Relaxed surfaces of Y2MoO6 (P2/c)

Miller indices refer to the conventional cell with roughly a = 7.6 Å, b = 5.3 Å, c = 11.4 Å, beta = 104.4°. A slab's termination, or an adsorbate's site, needn't be the most stable one. Unless it was free, the lattice is the bulk crystal's, which may come from another functional.

A (013) slab with H added as an adsorbate (1 H, 12 Mo, 72 O and 24 Y atoms, net moment 1 μB), relaxed in r2SCAN+U with the first 35 atoms held:
109
Lattice="7.5982 0 0 -2.8438 19.4119 0 0 0 24.3814" pbc="T T F"
O 2.366 14.385 6.537
O 2.98 0.471 6.561
O 1.641 10.414 6.923
O 0.89 17.092 6.983
O 6.477 1.525 7.115
O 0.273 3.867 7.055
O 6.299 7.075 7.239
O 5.055 17.077 7.214
O 4.258 9.57 7.32
O -0.802 13.61 7.312
O 2.768 7.389 7.356
O 4.922 3.675 7.488
Y 1.45 12.857 7.512
O 3.897 12.281 7.609
Y 3.041 16.071 7.595
Mo 0.934 18.829 7.726
Mo 2.603 9.202 7.798
Y -0.836 15.915 7.825
O 2.749 18.494 7.851
Y -2.705 19.142 7.913
Y 2.779 2.611 8.03
Mo 6.579 3.056 7.972
Y 0.659 6.165 7.95
Y 4.659 5.976 8.155
Y -1.286 9.014 8.223
Mo 5.375 12.851 8.295
O 2.484 4.763 8.513
O 0.782 8.35 8.55
O -1.202 11.323 8.538
O 4.795 14.668 8.557
O 0.941 1.724 8.684
O -0.453 18.201 8.823
O 4 0.93 8.883
O 1.437 14.933 8.9
O 6.629 5.036 8.963
O 4.87 7.869 9.528
O 2.668 9.839 9.537
O 1.186 12.515 9.807
O 6.261 2.596 9.852
O -0.65 15.586 10.036
O 3.498 16.595 10.109
O 4.795 18.946 10.139
O 1.327 6.209 10.208
O 5.134 12.744 10.206
O 2.9 2.943 10.295
O 4.23 5.299 10.322
O -0.836 9.288 10.532
Mo 2.49 4.803 10.566
Mo 1.159 14.514 10.654
Y 1.252 8.433 10.772
Y 4.967 14.989 10.839
O 1.905 18.523 10.762
Y 0.669 1.686 10.92
Y 3.018 11.692 10.915
Y 4.533 1.456 10.979
Y -0.678 11.463 10.98
Y 6.339 4.713 11.09
O 2.854 14.03 11.112
Y -0.216 17.588 11.06
Mo 3.593 18.034 11.208
O 0.831 3.87 11.34
Mo 5.103 8.352 11.311
O 2.443 0.426 11.629
O 3.361 7.872 11.561
O 4.7 10.231 11.58
O 6.267 6.954 11.662
O -0.056 13.598 11.73
O 1.267 15.943 11.792
O -2.218 16.971 11.863
O 6.418 0.691 12.012
O 1.317 10.57 12.021
O 4.919 3.33 12.342
O 2.718 5.276 12.354
O 0.962 8.123 12.915
O 3.585 12.226 13.003
O 3.297 17.744 13.005
O 5.229 14.343 13.057
O -0.952 11.427 13.201
O 6.803 4.813 13.312
O -0.004 17.825 13.321
O 1.01 1.801 13.396
O 5.112 8.392 13.363
Mo 2.338 0.332 13.583
Y 1.256 4.086 13.644
Y 2.918 7.155 13.719
Y 4.808 10.535 13.842
Y -0.658 6.981 13.918
Mo 1.017 10.096 13.907
Y -0.138 13.414 13.96
O 1.996 14.107 13.97
O 3.908 0.905 14.055
Mo 4.986 3.96 14.073
Mo 3.823 13.757 14.132
Y 1.676 16.458 14.145
Y -1.97 16.701 14.062
Y 6.453 0.517 14.184
O 2.671 9.474 14.395
O 4.817 5.764 14.52
O 3.339 3.574 14.563
O 1.284 6.059 14.632
O -2.011 18.912 14.575
O -0.27 15.478 14.688
O -0.269 9.289 14.832
O 1.127 11.636 14.755
O 3.839 15.511 14.841
O 5.996 2.77 14.947
O 4.594 12.726 15.33
O 2.521 18.247 15.401
H 2.218 18.429 16.295

A (013) slab (12 Mo, 72 O and 24 Y atoms), relaxed in r2SCAN+U with the first 35 atoms held:
108
Lattice="7.5982 0 0 -2.8438 19.4119 0 0 0 24.3814" pbc="T T F"
O 2.366 14.385 6.537
O 2.98 0.471 6.561
O 1.641 10.414 6.923
O 0.89 17.092 6.983
O 6.477 1.525 7.115
O 0.273 3.867 7.055
O 6.299 7.075 7.239
O 5.055 17.077 7.214
O 4.258 9.57 7.32
O -0.802 13.61 7.312
O 2.768 7.389 7.356
O 4.922 3.675 7.488
Y 1.45 12.857 7.512
O 3.897 12.281 7.609
Y 3.041 16.071 7.595
Mo 0.934 18.829 7.726
Mo 2.603 9.202 7.798
Y -0.836 15.915 7.825
O 2.749 18.494 7.851
Y -2.705 19.142 7.913
Y 2.779 2.611 8.03
Mo 6.579 3.056 7.972
Y 0.659 6.165 7.95
Y 4.659 5.976 8.155
Y -1.286 9.014 8.223
Mo 5.375 12.851 8.295
O 2.484 4.763 8.513
O 0.782 8.35 8.55
O -1.202 11.323 8.538
O 4.795 14.668 8.557
O 0.941 1.724 8.684
O -0.453 18.201 8.823
O 4 0.93 8.883
O 1.437 14.933 8.9
O 6.629 5.036 8.963
O 4.875 7.863 9.529
O 2.67 9.837 9.535
O 1.188 12.509 9.801
O 6.273 2.588 9.859
O -0.659 15.587 10.026
O 3.5 16.62 10.095
O 4.799 18.97 10.143
O 1.324 6.205 10.206
O 5.137 12.75 10.205
O 2.891 2.929 10.299
O 4.23 5.284 10.319
O -0.836 9.289 10.53
Mo 2.487 4.801 10.565
Mo 1.159 14.526 10.66
Y 1.253 8.437 10.773
Y 4.957 15 10.836
O 1.896 18.539 10.766
Y 0.66 1.689 10.901
Y 3.019 11.697 10.907
Y 4.573 1.466 10.966
Y -0.666 11.47 10.971
Y -0.21 17.571 11.041
Y 6.34 4.726 11.101
O 2.852 14.037 11.113
Mo 3.587 18.047 11.216
O 0.829 3.871 11.345
Mo 5.103 8.361 11.311
O 3.36 7.878 11.556
O 4.703 10.232 11.575
O 2.452 0.41 11.668
O 6.264 6.956 11.67
O -0.052 13.601 11.733
O 1.246 15.952 11.782
O -2.189 16.983 11.848
O 1.32 10.574 12.012
O 6.405 0.652 12.073
O 4.923 3.325 12.338
O 2.715 5.299 12.345
O 0.958 8.127 12.911
O 3.594 12.232 12.988
O 3.315 17.636 12.976
O 5.203 14.372 13.052
O -0.937 11.422 13.193
O 1.196 1.839 13.339
O 6.81 4.812 13.324
O -0.043 17.903 13.32
O 5.105 8.4 13.362
Mo 2.219 0.311 13.575
Y 1.279 4.148 13.653
Y 2.929 7.189 13.719
Y 4.81 10.552 13.844
Y -0.667 6.997 13.925
Mo 1.003 10.11 13.901
Y -0.144 13.43 13.963
O 2.002 14.079 14.025
Y -2.013 16.66 14.049
Mo 4.989 3.959 14.076
Mo 3.816 13.744 14.149
O 3.701 0.879 14.256
Y 1.708 16.504 14.281
Y 6.144 0.305 14.363
O 2.665 9.492 14.379
O 4.823 5.773 14.518
O 3.333 3.592 14.552
O 1.292 6.087 14.635
O -2.045 18.962 14.56
O -0.306 15.495 14.659
O -0.278 9.291 14.825
O 1.115 11.638 14.764
O 3.861 15.479 14.893
O 5.952 2.748 14.952
O 4.617 12.682 15.308
O 2.388 18.186 15.338
